Relaxed structures: Cr(110) on YTaO4(010) (M′-fergusonite structure)

The metal film is strained to fit the substrate, and the learned potential PET-MAD placed it. DFT then relaxed the substrate's upper half and the film's two nearest planes, with the rest of the film rigid.

The substrate's slab alone (48 O, 12 Ta and 12 Y atoms), relaxed in r2SCAN+rVV10:
72
Lattice="-0.5716 5.0706 0 -15.8736 0 0 0 0 28.6671" pbc="T T F"
O -13.16 1.443 5.5
O -7.869 1.443 5.5
O -2.578 1.443 5.5
O -11.222 3.627 5.5
O -5.931 3.627 5.5
O -0.64 3.627 5.5
Y -14.551 0 6.436
Y -9.26 0 6.436
Y -3.968 0 6.436
Ta -12.191 2.535 6.614
Ta -6.9 2.535 6.614
Ta -1.609 2.535 6.614
O -10.799 1.318 7.355
O -5.508 1.318 7.355
O -0.216 1.318 7.355
O -13.583 3.753 7.354
O -8.292 3.753 7.354
O -3.001 3.753 7.354
O -13.427 1.368 8.156
O -8.136 1.368 8.156
O -2.845 1.368 8.156
O -16.246 3.702 8.155
O -10.955 3.702 8.155
O -5.663 3.702 8.155
Ta -14.837 2.535 8.85
Ta -9.545 2.535 8.85
Ta -4.254 2.535 8.85
Y -11.905 0 9.198
Y -6.614 0 9.198
Y -1.323 0 9.198
O -15.499 1.277 10.042
O -10.208 1.277 10.042
O -4.917 1.277 10.042
O -14.174 3.793 10.042
O -8.883 3.793 10.042
O -3.592 3.793 10.042
O -12.872 1.274 10.966
O -7.581 1.274 10.966
O -2.29 1.274 10.966
O -11.511 3.797 10.966
O -6.22 3.797 10.966
O -0.928 3.797 10.966
Y -14.551 0 11.794
Y -9.26 0 11.794
Y -3.969 0 11.794
Ta -12.191 2.535 12.148
Ta -6.9 2.535 12.148
Ta -1.609 2.535 12.148
O -10.779 1.368 12.835
O -5.488 1.368 12.835
O -0.197 1.368 12.835
O -13.603 3.702 12.835
O -8.312 3.702 12.835
O -3.021 3.702 12.835
O -13.442 1.32 13.648
O -8.151 1.32 13.648
O -2.86 1.32 13.648
O -16.232 3.75 13.648
O -10.941 3.75 13.648
O -5.649 3.75 13.648
Ta -14.837 2.535 14.384
Ta -9.546 2.535 14.384
Ta -4.255 2.535 14.384
Y -11.906 0 14.562
Y -6.615 0 14.562
Y -1.323 0 14.562
O -15.806 1.441 15.496
O -10.514 1.441 15.496
O -5.223 1.441 15.496
O -13.869 3.628 15.496
O -8.578 3.628 15.496
O -3.286 3.628 15.496

The strained film alone (56 Cr atoms), relaxed in r2SCAN+rVV10:
56
Lattice="-0.5716 5.0706 0 -15.8736 0 0 0 0 28.6671" pbc="T T F"
Cr -1.989 0.144 17.704
Cr -6.565 0.506 17.704
Cr -11.141 0.869 17.704
Cr -15.717 1.231 17.704
Cr -4.42 1.593 17.704
Cr -8.996 1.955 17.704
Cr -13.572 2.317 17.704
Cr -2.274 2.679 17.704
Cr -6.851 3.042 17.704
Cr -11.427 3.404 17.704
Cr -16.003 3.766 17.704
Cr -4.705 4.128 17.704
Cr -9.281 4.49 17.704
Cr -13.858 4.853 17.704
Cr -9.926 0.144 19.81
Cr -14.502 0.506 19.81
Cr -3.204 0.868 19.81
Cr -7.781 1.23 19.81
Cr -12.357 1.593 19.81
Cr -1.059 1.955 19.81
Cr -5.635 2.317 19.81
Cr -10.212 2.679 19.81
Cr -14.788 3.041 19.81
Cr -3.49 3.403 19.81
Cr -8.066 3.766 19.81
Cr -12.643 4.128 19.81
Cr -1.345 4.49 19.81
Cr -5.921 4.852 19.81
Cr -1.989 0.144 21.919
Cr -6.565 0.506 21.919
Cr -11.141 0.868 21.919
Cr -15.718 1.23 21.919
Cr -4.42 1.592 21.919
Cr -8.996 1.954 21.919
Cr -13.572 2.317 21.919
Cr -2.275 2.679 21.919
Cr -6.851 3.041 21.919
Cr -11.427 3.403 21.919
Cr -16.003 3.765 21.919
Cr -4.706 4.128 21.919
Cr -9.282 4.49 21.919
Cr -13.858 4.852 21.919
Cr -9.926 0.144 24.001
Cr -14.502 0.506 24.002
Cr -3.204 0.868 24.001
Cr -7.781 1.23 24.002
Cr -12.357 1.592 24.001
Cr -1.059 1.954 24.002
Cr -5.636 2.317 24.001
Cr -10.212 2.679 24.002
Cr -14.788 3.041 24.001
Cr -3.49 3.403 24.002
Cr -8.066 3.765 24.001
Cr -12.643 4.128 24.002
Cr -1.345 4.49 24.001
Cr -5.921 4.852 24.002
